Relaxed structures: Y2Pd6B

One point defect at a time was put into Y2Pd6B: Pd vacancy (14-fold site); Pd vacancy (13-fold site). The perfect cell has 36 atoms. Its lattice was held, and the atoms relaxed.

Y2Pd6B (P4/mmm), relaxed in r2SCAN:
{"group": "P4/mmm", "cell": {"a": 4.275, "c": 8.028}, "sites": [["B", "1c", 0.5, 0.5, 0], ["Pd", "2e", 0, 0.5, 0.5], ["Pd", "2f", 0, 0.5, 0], ["Pd", "2h", 0.5, 0.5, 0.2611], ["Y", "2g", 0, 0, 0.2588]]}

Y2Pd6B (P4/mmm), relaxed in PBEsol:
{"group": "P4/mmm", "cell": {"a": 4.239, "c": 7.962}, "sites": [["B", "1c", 0.5, 0.5, 0], ["Pd", "2e", 0, 0.5, 0.5], ["Pd", "2f", 0, 0.5, 0], ["Pd", "2h", 0.5, 0.5, 0.2621], ["Y", "2g", 0, 0, 0.2587]]}

A neutral Pd vacancy (14-fold site) in Y2Pd6B (P4/mmm), 36-atom cell, relaxed in r2SCAN:
{"group": "Immm", "cell": {"a": 8.55, "b": 8.55, "c": 16.056}, "sites": [["B", "4g", 0, 0.1025, 0], ["B", "4h", 0, 0.2499, 0.5], ["Pd", "2b", 0, 0.5, 0.5], ["Pd", "2c", 0, 0, 0.5], ["Pd", "2d", 0, 0.5, 0], ["Pd", "4i", 0, 0, 0.2502], ["Pd", "4j", 0, 0.5, 0.2528], ["Pd", "8k", 0.25, 0.25, 0.25], ["Pd", "8l", 0, 0.2494, 0.122], ["Pd", "8l", 0, 0.25, 0.3702], ["Pd", "8n", 0.2425, 0.2537, 0], ["Y", "8m", 0.2389, 0, 0.1245], ["Y", "8m", 0.2452, 0.5, 0.1295]]}

A neutral Pd vacancy (14-fold site) in Y2Pd6B (P4/mmm), 36-atom cell, relaxed in PBEsol:
{"group": "Immm", "cell": {"a": 8.478, "b": 8.478, "c": 15.924}, "sites": [["B", "4g", 0, 0.1053, 0], ["B", "4h", 0, 0.25, 0.5], ["Pd", "2b", 0, 0.5, 0.5], ["Pd", "2c", 0, 0, 0.5], ["Pd", "2d", 0, 0.5, 0], ["Pd", "4i", 0, 0, 0.2499], ["Pd", "4j", 0, 0.5, 0.2529], ["Pd", "8k", 0.25, 0.25, 0.25], ["Pd", "8l", 0, 0.2499, 0.3698], ["Pd", "8l", 0, 0.2501, 0.1227], ["Pd", "8n", 0.2418, 0.254, 0], ["Y", "8m", 0.2386, 0, 0.1242], ["Y", "8m", 0.2454, 0.5, 0.1295]]}

A neutral Pd vacancy (13-fold site) in Y2Pd6B (P4/mmm), 36-atom cell, relaxed in r2SCAN:
{"group": "I4mm", "cell": {"a": 8.55, "c": 16.056}, "sites": [["B", "2a", 0, 0, 0.2609], ["B", "2a", 0, 0, 0.7491], ["B", "4b", 0, 0.5, 0.2507], ["Pd", "2a", 0, 0, 0.1219], ["Pd", "2a", 0, 0, 0.6189], ["Pd", "2a", 0, 0, 0.8786], ["Pd", "4b", 0, 0.5, 0.1198], ["Pd", "4b", 0, 0.5, 0.3807], ["Pd", "8d", 0, 0.2477, 0.2477], ["Pd", "8d", 0, 0.2482, 0.9982], ["Pd", "8d", 0, 0.2496, 0.7508], ["Pd", "8d", 0, 0.2497, 0.5013], ["Y", "8c", 0.2429, 0.2429, 0.3787], ["Y", "8c", 0.249, 0.249, 0.1201]]}

A neutral Pd vacancy (13-fold site) in Y2Pd6B (P4/mmm), 36-atom cell, relaxed in PBEsol:
{"group": "I4mm", "cell": {"a": 8.478, "c": 15.924}, "sites": [["B", "2a", 0, 0, 0.2623], ["B", "2a", 0, 0, 0.7492], ["B", "4b", 0, 0.5, 0.2505], ["Pd", "2a", 0, 0, 0.122], ["Pd", "2a", 0, 0, 0.6185], ["Pd", "2a", 0, 0, 0.8792], ["Pd", "4b", 0, 0.5, 0.1192], ["Pd", "4b", 0, 0.5, 0.3811], ["Pd", "8d", 0, 0.248, 0.2473], ["Pd", "8d", 0, 0.248, 0.9983], ["Pd", "8d", 0, 0.2495, 0.5013], ["Pd", "8d", 0, 0.2496, 0.7509], ["Y", "8c", 0.2428, 0.2428, 0.3786], ["Y", "8c", 0.2491, 0.2491, 0.1201]]}
